Relaxed crystal structures

AgGaSnO2 (P-3m1), relaxed in r2SCAN+rVV10:
{"group": "P-3m1", "cell": {"a": 3.027, "c": 17.905}, "sites": [["Ag", "2d", "1/3", "2/3", 0.0607], ["Ga", "2d", "1/3", "2/3", 0.7722], ["Sn", "2d", "1/3", "2/3", 0.4083], ["O", "2c", 0, 0, 0.1752], ["O", "2d", "1/3", "2/3", 0.2875]]}

AgGaSnO2 (P-3), relaxed in r2SCAN+rVV10:
{"group": "P-3", "cell": {"a": 5.024, "c": 20.907}, "sites": [["Ga", "2d", "1/3", "2/3", 0.0157], ["Ga", "2c", 0, 0, 0.0992], ["Ga", "2d", "2/3", "1/3", 0.1156], ["O", "6g", 0.3575, 0.3306, 0.0535], ["O", "6g", 0.3205, 0.0211, 0.1599], ["Sn", "2d", "1/3", "2/3", 0.1981], ["Ag", "6g", 0.3341, 0.3342, 0.3088], ["Sn", "2c", 0, 0, 0.4255], ["Sn", "2d", "2/3", "1/3", 0.4261]]}

AgGaSnO2 (C2/m), relaxed in r2SCAN+rVV10:
{"group": "C2/m", "cell": {"a": 35.794, "b": 3.097, "c": 5.641, "beta": 92.39}, "sites": [["Ga", "4i", 0.0269, 0, 0.755], ["Ga", "4i", 0.0552, 0.5, 0.2408], ["O", "4i", 0.0549, 0, 0.0336], ["O", "4i", 0.0581, 0, 0.5016], ["O", "4i", 1.0011, 0.5, 0.2571], ["O", "4i", 0.1089, 0.5, 0.3056], ["Sn", "4i", 0.1196, 0, 0.5434], ["Ag", "4i", 0.1659, 0, -0.0468], ["Ag", "4i", 0.2288, 0.5, 0.8207], ["Sn", "4i", 0.2056, 0.5, 0.3267]]}

AgGaSnO2 (I212121), relaxed in r2SCAN+rVV10:
{"group": "I2_12_12_1", "cell": {"a": 5.628, "b": 7.477, "c": 7.099}, "sites": [["Ga", "4c", 0, 0.25, 0.3341], ["O", "4a", -0.0119, 0, 0.25], ["O", "4b", 0.25, 0.6986, 0], ["Sn", "4a", 0.593, 0, 0.25], ["Ag", "4b", 0.25, 0.1945, 0]]}

AgGaSnO2 (P-1), relaxed in r2SCAN+rVV10:
{"group": "P-1", "cell": {"a": 5.034, "b": 5.038, "c": 40.303, "alpha": 84.08, "beta": 92.53, "gamma": 120.02}, "sites": [["Ga", "2i", 0.3329, 0.6601, 0.0076], ["Ga", "2i", -0.0038, -0.0411, 0.0475], ["Ga", "2i", 0.6619, 0.2791, 0.0629], ["Ga", "2i", 0.3253, 0.5778, 0.1029], ["Ga", "2i", -0.009, -0.1017, 0.1178], ["Ga", "2i", 0.3199, 0.5161, 0.1744], ["Sn", "2i", 0.6538, 0.1905, 0.1652], ["Sn", "2i", -0.0177, -0.194, 0.2244], ["O", "2i", 0.3614, 0.3095, 0.0276], ["O", "2i", 0.6645, 0.0063, 0.0276], ["O", "2i", 0.9677, 0.6126, 0.0276], ["O", "2i", 0.2966, -0.072, 0.0828], ["O", "2i", -0.0059, 0.232, 0.0828], ["O", "2i", 0.69, 0.6255, 0.0828], ["O", "2i", 0.0217, 0.5506, 0.138], ["O", "2i", 0.3196, 0.2434, 0.138], ["O", "2i", 0.6266, 0.8482, 0.1381], ["O", "2i", 0.9812, 0.1728, 0.1951], ["O", "2i", 0.6432, 0.486, 0.1952], ["O", "2i", 0.3298, -0.1651, 0.1951], ["Sn", "2i", 0.2787, 0.3974, 0.2972], ["Ag", "2i", 0.6153, 0.0635, 0.3017], ["Ag", "2i", -0.0587, 0.7331, 0.2946], ["Sn", "2i", 0.2666, 0.6761, 0.363], ["Ag", "2i", -0.0603, 0.0155, 0.3624], ["Ag", "2i", 0.6031, 0.3513, 0.3623], ["Sn", "2i", 0.257, 0.2609, 0.4344], ["Ag", "2i", 0.6046, -0.0416, 0.4237], ["Ag", "2i", -0.0829, 0.6133, 0.424], ["Sn", "2i", 0.3265, 0.6675, 0.4892]]}

AgGaSnO2 (P2/m), relaxed in r2SCAN+rVV10:
{"group": "P2/m", "cell": {"a": 67.763, "b": 3.086, "c": 5.746, "beta": 91.43}, "sites": [["Sn", "1c", 0, 0, 0.5], ["O", "2n", 0.0037, 0.5, 0.7323], ["O", "2m", 0.0309, 0, 0.5313], ["O", "2m", 0.0327, 0, 1], ["Ga", "2n", 0.0319, 0.5, 0.8019], ["Ga", "2m", 0.047, 0, 0.2751], ["O", "2n", 0.0604, 0.5, 0.7688], ["O", "2n", 0.0618, 0.5, 0.2845], ["Ga", "2m", 0.0751, 0, 0.7784], ["Ga", "2n", 0.0903, 0.5, 0.2513], ["O", "2m", 0.0895, 0, 0.0532], ["O", "2m", 0.0912, 0, 0.5222], ["O", "2n", 0.1184, 0.5, 0.3212], ["Sn", "2m", 0.1221, 0, 0.5537], ["O", "2n", 0.126, 0.5, 0.7855], ["O", "2m", 0.1531, 0, 0.5839], ["O", "2m", 0.1549, 0, 0.0511], ["Ga", "2n", 0.1542, 0.5, 0.853], ["Ga", "2m", 0.169, 0, 0.327], ["O", "2n", 0.1828, 0.5, 0.8212], ["O", "2n", 0.1838, 0.5, 0.3359], ["Ga", "2m", 0.1976, 0, 0.8306], ["Ga", "2n", 0.2122, 0.5, 0.3111], ["O", "2m", 0.2122, 0, 0.1055], ["O", "2m", 0.2137, 0, 0.5724], ["O", "2n", 0.2406, 0.5, 0.3716], ["Sn", "2m", 0.2458, 0, 0.6095], ["Ag", "2m", 0.2664, 0, 0.0319], ["Sn", "2n", 0.2922, 0.5, 0.3421], ["Ag", "2n", 0.2971, 0.5, 0.8338], ["Ag", "2m", 0.3253, 0, 0.1039], ["Ag", "2m", 0.3259, 0, 0.5894], ["Ag", "2n", 0.3568, 0.5, 0.354], ["Sn", "2n", 0.3563, 0.5, 0.8576], ["Ag", "2m", 0.388, 0, 0.1226], ["Ag", "2m", 0.387, 0, 0.6081], ["Ag", "2n", 0.4156, 0.5, 0.8644], ["Sn", "2n", 0.4213, 0.5, 0.3756], ["Sn", "2n", 0.4555, 0.5, 0.9879], ["Sn", "2n", 0.4765, 0.5, 0.492], ["Sn", "1e", 0.5, 0.5, 0]]}

Ga4SnO8 (P2/m), relaxed in r2SCAN+rVV10:
{"group": "P2/m", "cell": {"a": 8.241, "b": 3.095, "c": 5.779, "beta": 89.51}, "sites": [["Sn", "1c", 0, 0, 0.5], ["O", "2n", 0.031, 0.5, 0.7293], ["O", "2m", 0.2535, 0, 0.5168], ["O", "2m", 0.2684, 0, 0.984], ["Ga", "2n", 0.2616, 0.5, 0.788], ["Ga", "2m", 0.384, 0, 0.2541], ["O", "2n", 0.4954, 0.5, 0.7423]]}

AgGaSnO2 (P-3), relaxed in r2SCAN+rVV10:
{"group": "P-3", "cell": {"a": 5.042, "c": 40.051}, "sites": [["Ga", "2d", "1/3", "2/3", 0.0076], ["Ga", "2c", 0, 0, 0.0475], ["Ga", "2d", "2/3", "1/3", 0.063], ["Ga", "2d", "1/3", "2/3", 0.1028], ["Ga", "2c", 0, 0, 0.1179], ["Ga", "2d", "1/3", "2/3", 0.1744], ["Sn", "2d", "2/3", "1/3", 0.1652], ["Sn", "2c", 0, 0, 0.2242], ["O", "6g", 0.3636, 0.3334, 0.0277], ["O", "6g", 0.303, -0.0004, 0.0829], ["O", "6g", 0.0326, 0.6698, 0.1382], ["O", "6g", 0.9964, 0.3404, 0.1951], ["Ag", "2c", 0, 0, 0.2903], ["Ag", "2d", "1/3", "2/3", 0.2884], ["Ag", "2d", "2/3", "1/3", 0.288], ["Ag", "6g", 0.3324, 0.3319, 0.347], ["Sn", "2d", "1/3", "2/3", 0.4094], ["Sn", "2d", "2/3", "1/3", 0.4073], ["Sn", "2c", 0, 0, 0.4509], ["Sn", "2d", "1/3", "2/3", 0.4888]]}

AgGaSnO2 (P1), relaxed in r2SCAN+rVV10:
{"group": "P1", "cell": {"a": 5.036, "b": 5.048, "c": 39.409, "alpha": 89.18, "beta": 90.39, "gamma": 120.06}, "sites": [["Ga", "1a", 0.3333, 0.6667, 0.0079], ["Ga", "1a", -0.0005, -0.0048, 0.0484], ["Ga", "1a", 0.6667, 0.3274, 0.0642], ["Ga", "1a", 0.3329, 0.656, 0.1047], ["Ga", "1a", 0.0001, -0.0124, 0.12], ["Ga", "1a", 0.3337, 0.6481, 0.1774], ["Ga", "1a", 0.666, 0.335, 0.9924], ["Ga", "1a", -0.0002, 0.0065, 0.9519], ["Ga", "1a", 0.3326, 0.6743, 0.9362], ["Ga", "1a", 0.6665, 0.3458, 0.8956], ["Ga", "1a", -0.0008, 0.0141, 0.8803], ["Ga", "1a", 0.6657, 0.3535, 0.8228], ["Sn", "1a", 0.6664, 0.3154, 0.1682], ["Sn", "1a", -0.0002, -0.0243, 0.2281], ["Sn", "1a", 0.3329, 0.6863, 0.8323], ["Sn", "1a", -0.0003, 0.0262, 0.7714], ["O", "1a", 0.3634, 0.3313, 0.0285], ["O", "1a", 0.666, 0.0277, 0.0285], ["O", "1a", 0.9697, 0.6339, 0.0285], ["O", "1a", 0.3029, -0.0087, 0.0846], ["O", "1a", 0, 0.2949, 0.0846], ["O", "1a", 0.6964, 0.6884, 0.0846], ["O", "1a", 0.0326, 0.6554, 0.1407], ["O", "1a", 0.3298, 0.3477, 0.1407], ["O", "1a", 0.6373, 0.9525, 0.1408], ["O", "1a", 0.9964, 0.3207, 0.1987], ["O", "1a", 0.6581, 0.633, 0.1987], ["O", "1a", 0.3458, -0.018, 0.1988], ["O", "1a", 0.6362, 0.6709, 0.9724], ["O", "1a", 0.3327, 0.9736, 0.9724], ["O", "1a", 0.0299, 0.3674, 0.9724], ["O", "1a", 0.6967, 0.0109, 0.9163], ["O", "1a", -0.0014, 0.7065, 0.9163], ["O", "1a", 0.3032, 0.3129, 0.9163], ["O", "1a", 0.9672, 0.3473, 0.8602], ["O", "1a", 0.6686, 0.6534, 0.8602], ["O", "1a", 0.3624, 0.0485, 0.8602], ["O", "1a", 0.0033, 0.6831, 0.8022], ["O", "1a", 0.3381, 0.366, 0.8024], ["O", "1a", 0.6562, 1.019, 0.8023], ["Ag", "1a", -0.0378, -0.066, 0.2989], ["Ag", "1a", 0.6409, 0.2735, 0.3081], ["Sn", "1a", 0.3002, 0.607, 0.3031], ["Sn", "1a", 0.2856, 0.2381, 0.3692], ["Ag", "1a", 0.6236, -0.0944, 0.369], ["Ag", "1a", -0.0485, 0.571, 0.3717], ["Ag", "1a", -0.0606, -0.0813, 0.4335], ["Ag", "1a", 0.6206, 0.2595, 0.4387], ["Sn", "1a", 0.2804, 0.5938, 0.4378], ["Sn", "1a", 0.277, 0.2232, 0.5043], ["Ag", "1a", 0.6137, -0.1022, 0.5017], ["Ag", "1a", -0.0665, 0.5561, 0.505], ["Ag", "1a", -0.0755, -0.0972, 0.5665], ["Ag", "1a", 0.5998, 0.2441, 0.576], ["Sn", "1a", 0.2635, 0.5748, 0.5703], ["Sn", "1a", 0.2855, 0.1866, 0.6448], ["Ag", "1a", 0.6302, -0.1369, 0.6314], ["Ag", "1a", -0.0581, 0.5196, 0.6381], ["Sn", "1a", 0.3166, 0.6946, 0.6985], ["Sn", "1a", 0.6423, 0.3582, 0.715]]}

AgGaSnO2 (P1), relaxed in r2SCAN+rVV10:
{"group": "P1", "cell": {"a": 5.058, "b": 5.017, "c": 48.725, "alpha": 88.76, "beta": 91.99, "gamma": 119.52}, "sites": [["Ga", "1a", 0.3333, 0.6667, 0.0063], ["Ga", "1a", 0.0119, -0.001, 0.0391], ["Ga", "1a", 0.6788, 0.3293, 0.0517], ["Ga", "1a", 0.3569, 0.6607, 0.0843], ["Ga", "1a", 0.0249, -0.0059, 0.0973], ["Ga", "1a", 0.7036, 0.3267, 0.1301], ["Ga", "1a", 0.3702, 0.6566, 0.142], ["Ga", "1a", 0.6659, 0.3335, 0.9938], ["Ga", "1a", -0.012, 0.0029, 0.9609], ["Ga", "1a", 0.3221, 0.6723, 0.9483], ["Ga", "1a", 0.6399, 0.3378, 0.9165], ["Ga", "1a", -0.0203, 0.0033, 0.9024], ["Ga", "1a", 0.3018, 0.6769, 0.8677], ["Ga", "1a", 0.6556, 0.3497, 0.8603], ["Ga", "1a", 0.5499, 0.6765, 0.8098], ["Sn", "1a", 0.0497, -0.0117, 0.1844], ["Sn", "1a", 0.7151, 0.3198, 0.1931], ["Sn", "1a", 0.3971, 0.6499, 0.2405], ["Sn", "1a", 0.2232, 0.0051, 0.8146], ["Sn", "1a", 0.8747, 0.3424, 0.7667], ["O", "1a", 0.3699, 0.3333, 0.0232], ["O", "1a", 0.6719, 0.0285, 0.0231], ["O", "1a", 0.9761, 0.6354, 0.0232], ["O", "1a", 0.3215, -0.0039, 0.0685], ["O", "1a", 0.0171, 0.298, 0.0686], ["O", "1a", 0.7156, 0.6919, 0.0687], ["O", "1a", 0.0615, 0.6603, 0.1141], ["O", "1a", 0.3637, 0.356, 0.1139], ["O", "1a", 0.667, 0.9627, 0.114], ["O", "1a", 1.0134, 0.3266, 0.1596], ["O", "1a", 0.7056, 0.6213, 0.1594], ["O", "1a", 0.4109, 0.0191, 0.1598], ["O", "1a", 0.7331, 0.6782, 0.2119], ["O", "1a", 0.3672, 0.9801, 0.2126], ["O", "1a", 0.0649, 0.3096, 0.2123], ["O", "1a", 0.631, 0.6685, 0.9777], ["O", "1a", 0.3265, 0.9712, 0.9778], ["O", "1a", 0.0243, 0.3652, 0.9779], ["O", "1a", 0.6816, 0.007, 0.9326], ["O", "1a", -0.018, 0.7, 0.9322], ["O", "1a", 0.2837, 0.3063, 0.9326], ["O", "1a", 0.9555, 0.3422, 0.8863], ["O", "1a", 0.6343, 0.6448, 0.8874], ["O", "1a", 0.3439, 0.0386, 0.8875], ["O", "1a", -0.0249, 0.68, 0.8427], ["O", "1a", 0.3411, 0.3878, 0.8395], ["O", "1a", 0.5607, 0.9807, 0.8396], ["O", "1a", 0.5511, 0.3485, 0.792], ["O", "1a", 0.8801, 0.0023, 0.7935], ["O", "1a", 1.2323, 0.6877, 0.7904], ["Sn", "1a", 1.0863, 0.9894, 0.2948], ["Sn", "1a", 0.7417, 0.3231, 0.279], ["Sn", "1a", 0.6248, 0.483, 0.3384], ["Ag", "1a", 0.9456, 0.1444, 0.3472], ["Ag", "1a", 0.2926, 0.8039, 0.3485], ["Sn", "1a", 1.2804, 1.1307, 0.3985], ["Ag", "1a", 0.6153, 0.8016, 0.4005], ["Ag", "1a", 0.9479, 0.4647, 0.3971], ["Sn", "1a", 0.6563, 0.4967, 0.453], ["Ag", "1a", 0.984, 0.1624, 0.451], ["Ag", "1a", 0.3176, 0.8247, 0.4515], ["Ag", "1a", 0.3241, 0.1574, 0.5016], ["Ag", "1a", 0.6645, 0.8381, 0.5016], ["Ag", "1a", 1.0067, 0.5003, 0.5015], ["Sn", "1a", 0.6799, 0.4961, 0.5503], ["Ag", "1a", 1.0084, 0.158, 0.551], ["Ag", "1a", 0.3478, 0.823, 0.5525], ["Sn", "1a", 1.3209, 1.1258, 0.6045], ["Ag", "1a", 0.6515, 0.7926, 0.6077], ["Ag", "1a", 0.992, 0.4615, 0.602], ["Sn", "1a", 0.705, 0.5086, 0.6633], ["Ag", "1a", 1.0241, 0.1752, 0.6539], ["Ag", "1a", 0.3687, 0.8295, 0.6586], ["Sn", "1a", 1.2008, 1.0087, 0.708], ["Sn", "1a", 0.5417, 0.6709, 0.721]]}

AgGaSnO2 (P1), no spin, relaxed in r2SCAN+rVV10:
{"group": "P1", "cell": {"a": 5.043, "b": 5.043, "c": 48.315, "alpha": 89.86, "beta": 90.02, "gamma": 119.59}, "sites": [["Ga", "1a", 0.3333, 0.6667, 0.0063], ["Ga", "1a", 0.0004, -0.0012, 0.0393], ["Ga", "1a", 0.6651, 0.332, 0.052], ["Ga", "1a", 0.3317, 0.6637, 0.0848], ["Ga", "1a", -0.0019, -0.0015, 0.0978], ["Ga", "1a", 0.6653, 0.3307, 0.1305], ["Ga", "1a", 0.3299, 0.6638, 0.1433], ["Ga", "1a", 0.6669, 0.3319, 0.9936], ["Ga", "1a", 0.0003, 0.0002, 0.9606], ["Ga", "1a", 0.3355, 0.6671, 0.9479], ["Ga", "1a", 0.6685, 0.335, 0.915], ["Ga", "1a", 0.0021, 0.0002, 0.9021], ["Ga", "1a", 0.3353, 0.6684, 0.8692], ["Ga", "1a", 0.6706, 0.3354, 0.8566], ["Ga", "1a", 0.3378, 0.6687, 0.8098], ["Sn", "1a", -0.0034, -0.0047, 0.1833], ["Sn", "1a", 0.6627, 0.3298, 0.1937], ["Sn", "1a", 0.3305, 0.6609, 0.2407], ["Sn", "1a", 0.0037, 0.0031, 0.8177], ["Sn", "1a", 0.6703, 0.3365, 0.7679], ["O", "1a", 0.3637, 0.3335, 0.0234], ["O", "1a", 0.6658, 0.0289, 0.0234], ["O", "1a", 0.9702, 0.6353, 0.0234], ["O", "1a", 0.3022, -0.0009, 0.0692], ["O", "1a", -0.0026, 0.3007, 0.0692], ["O", "1a", 0.6961, 0.6944, 0.0692], ["O", "1a", 0.0287, 0.6654, 0.1151], ["O", "1a", 0.3306, 0.3609, 0.115], ["O", "1a", 0.6347, 0.9667, 0.115], ["O", "1a", 0.967, 0.3333, 0.1607], ["O", "1a", 0.6595, 0.6301, 0.1608], ["O", "1a", 0.3638, 0.0262, 0.1608], ["O", "1a", 0.6681, -0.0267, 0.2092], ["O", "1a", 0.0189, 0.688, 0.209], ["O", "1a", 0.3004, 0.3235, 0.209], ["O", "1a", 0.6373, 0.6669, 0.9776], ["O", "1a", 0.333, 0.9692, 0.9777], ["O", "1a", 0.031, 0.3628, 0.9776], ["O", "1a", 0.6989, 0.0015, 0.9319], ["O", "1a", 0.0013, 0.6975, 0.9319], ["O", "1a", 0.3051, 0.3035, 0.9319], ["O", "1a", 0.9727, 0.3356, 0.8862], ["O", "1a", 0.6676, 0.6372, 0.8862], ["O", "1a", 0.3665, 0.0309, 0.8862], ["O", "1a", 0.0333, 0.667, 0.8406], ["O", "1a", 0.3391, 0.368, 0.8405], ["O", "1a", 0.6386, 0.9726, 0.8406], ["O", "1a", 0.3284, 0.9981, 0.7934], ["O", "1a", 0.0103, 0.3336, 0.7934], ["O", "1a", 0.6763, 0.6799, 0.7934], ["Sn", "1a", -0.0008, -0.0043, 0.2928], ["Sn", "1a", 0.6633, 0.3316, 0.275], ["Sn", "1a", 0.54, 0.4695, 0.336], ["Ag", "1a", 0.8592, 0.1307, 0.3472], ["Ag", "1a", 0.2046, 0.7884, 0.3473], ["Sn", "1a", 0.1915, 0.1261, 0.3973], ["Ag", "1a", 0.5249, 0.7964, 0.3996], ["Ag", "1a", 0.8597, 0.4614, 0.3975], ["Sn", "1a", 0.5465, 0.49, 0.4527], ["Ag", "1a", 0.8768, 0.1549, 0.4509], ["Ag", "1a", 0.2095, 0.8185, 0.451], ["Ag", "1a", 0.2033, 0.1493, 0.5016], ["Ag", "1a", 0.5442, 0.8317, 0.5015], ["Ag", "1a", 0.8863, 0.4932, 0.5014], ["Sn", "1a", 0.5413, 0.493, 0.5505], ["Ag", "1a", 0.8697, 0.1546, 0.5513], ["Ag", "1a", 0.209, 0.8198, 0.5528], ["Sn", "1a", 0.1681, 0.1264, 0.6051], ["Ag", "1a", 0.4977, 0.794, 0.6079], ["Ag", "1a", 0.8396, 0.4627, 0.6026], ["Sn", "1a", 0.5339, 0.511, 0.6638], ["Ag", "1a", 0.856, 0.1773, 0.6547], ["Ag", "1a", 0.1994, 0.8313, 0.6595], ["Sn", "1a", 0.0103, 0.0082, 0.7091], ["Sn", "1a", 0.3449, 0.669, 0.7218]]}

AgGaSnO2 (P1), relaxed in r2SCAN+rVV10:
{"group": "P1", "cell": {"a": 5.065, "b": 5.08, "c": 38.669, "alpha": 89.02, "beta": 90.07, "gamma": 120.12}, "sites": [["Ga", "1a", 0.3333, 0.6667, 0.0079], ["Ga", "1a", -0.0036, -0.0071, 0.0488], ["Ga", "1a", 0.6628, 0.3244, 0.065], ["Ga", "1a", 0.3259, 0.6508, 0.1059], ["Ga", "1a", -0.0078, -0.0186, 0.1216], ["Ga", "1a", 0.3218, 0.6387, 0.1799], ["Ga", "1a", 0.6669, 0.3361, 0.992], ["Ga", "1a", 0.0038, 0.0097, 0.9511], ["Ga", "1a", 0.3374, 0.6783, 0.9348], ["Ga", "1a", 0.6743, 0.352, 0.8939], ["Ga", "1a", 0.008, 0.0215, 0.8782], ["Ga", "1a", 0.6784, 0.364, 0.8199], ["Sn", "1a", 0.6549, 0.3064, 0.1704], ["Sn", "1a", -0.0158, -0.0364, 0.231], ["Sn", "1a", 0.3452, 0.6962, 0.8297], ["Sn", "1a", 0.0162, 0.0394, 0.7679], ["O", "1a", 0.362, 0.3302, 0.0288], ["O", "1a", 0.6644, 0.0266, 0.0288], ["O", "1a", 0.9681, 0.6327, 0.0288], ["O", "1a", 0.2975, -0.0128, 0.0857], ["O", "1a", -0.0054, 0.2906, 0.0857], ["O", "1a", 0.6911, 0.6844, 0.0857], ["O", "1a", 0.0232, 0.6481, 0.1427], ["O", "1a", 0.3203, 0.3403, 0.1427], ["O", "1a", 0.6279, 0.9448, 0.1427], ["O", "1a", 0.9827, 0.3109, 0.2014], ["O", "1a", 0.6434, 0.621, 0.2015], ["O", "1a", 0.3328, -0.0289, 0.2015], ["O", "1a", 0.6386, 0.6731, 0.9718], ["O", "1a", 0.335, 0.9756, 0.9718], ["O", "1a", 0.0325, 0.3696, 0.9718], ["O", "1a", 0.7031, 0.0161, 0.9148], ["O", "1a", 0.0049, 0.7117, 0.9148], ["O", "1a", 0.3095, 0.3179, 0.9149], ["O", "1a", 0.9775, 0.3557, 0.858], ["O", "1a", 0.6789, 0.6618, 0.8579], ["O", "1a", 0.3728, 0.0571, 0.8579], ["O", "1a", 0.0178, 0.6944, 0.7991], ["O", "1a", 0.3532, 0.3784, 0.7992], ["O", "1a", 0.6702, 0.031, 0.7992], ["Ag", "1a", -0.0121, -0.0404, 0.3059], ["Sn", "1a", 0.6538, 0.2929, 0.3035], ["Sn", "1a", 0.3197, 0.624, 0.309], ["Ag", "1a", 0.3234, 0.283, 0.3706], ["Ag", "1a", 0.6538, -0.0404, 0.3694], ["Ag", "1a", -0.0245, 0.6128, 0.3697], ["Ag", "1a", -0.0241, -0.0608, 0.4317], ["Ag", "1a", 0.6529, 0.2779, 0.4341], ["Sn", "1a", 0.3137, 0.6135, 0.4313], ["Sn", "1a", 0.3101, 0.2366, 0.4996], ["Ag", "1a", 0.6464, -0.0868, 0.4971], ["Ag", "1a", -0.0352, 0.5715, 0.4997], ["Ag", "1a", -0.0365, -0.0826, 0.5627], ["Ag", "1a", 0.639, 0.2598, 0.5701], ["Sn", "1a", 0.3012, 0.5929, 0.5652], ["Sn", "1a", 0.3143, 0.2025, 0.6393], ["Ag", "1a", 0.6591, -0.1195, 0.6274], ["Ag", "1a", -0.031, 0.5362, 0.6341], ["Sn", "1a", 0.3439, 0.7108, 0.6952], ["Sn", "1a", 0.669, 0.3734, 0.7102]]}

AgGaSnO2 (Pca21), relaxed in r2SCAN+rVV10:
{"group": "Pca2_1", "cell": {"a": 5.025, "b": 44.02, "c": 5.293}, "sites": [["Ag", "4a", 0.0769, 0.0159, 0.0008], ["Ag", "4a", 0.0799, 0.0854, 0.0008], ["Ag", "4a", 0.0806, 0.8856, 0], ["Ag", "4a", 0.0856, 0.8195, 0.0079], ["Ga", "4a", 0.0005, 0.623, 0.6129], ["Ga", "4a", 0.0006, 0.3293, 0.5011], ["Ga", "4a", 0.0023, 0.4112, 0.5621], ["Ga", "4a", 0.0029, 0.705, 0.5519], ["Sn", "4a", 0.0028, 0.5349, 0.6813], ["Sn", "4a", 0.006, 0.2413, 0.4339], ["Sn", "4a", 0.0699, 0.9502, 1.0011], ["Sn", "4a", 0.0755, 0.1521, 0.0033], ["O", "4a", 0.1246, 0.2544, 0.07], ["O", "4a", 0.1281, 0.5483, 0.044], ["O", "4a", 0.1515, 0.4195, 0.2056], ["O", "4a", 0.1513, 0.7132, 0.9078], ["O", "4a", 0.1524, 0.663, 0.6432], ["O", "4a", 0.1527, 0.3693, 0.4706], ["O", "4a", 0.1964, 0.3121, 0.7765], ["O", "4a", 0.1965, 0.6059, 0.3373]]}
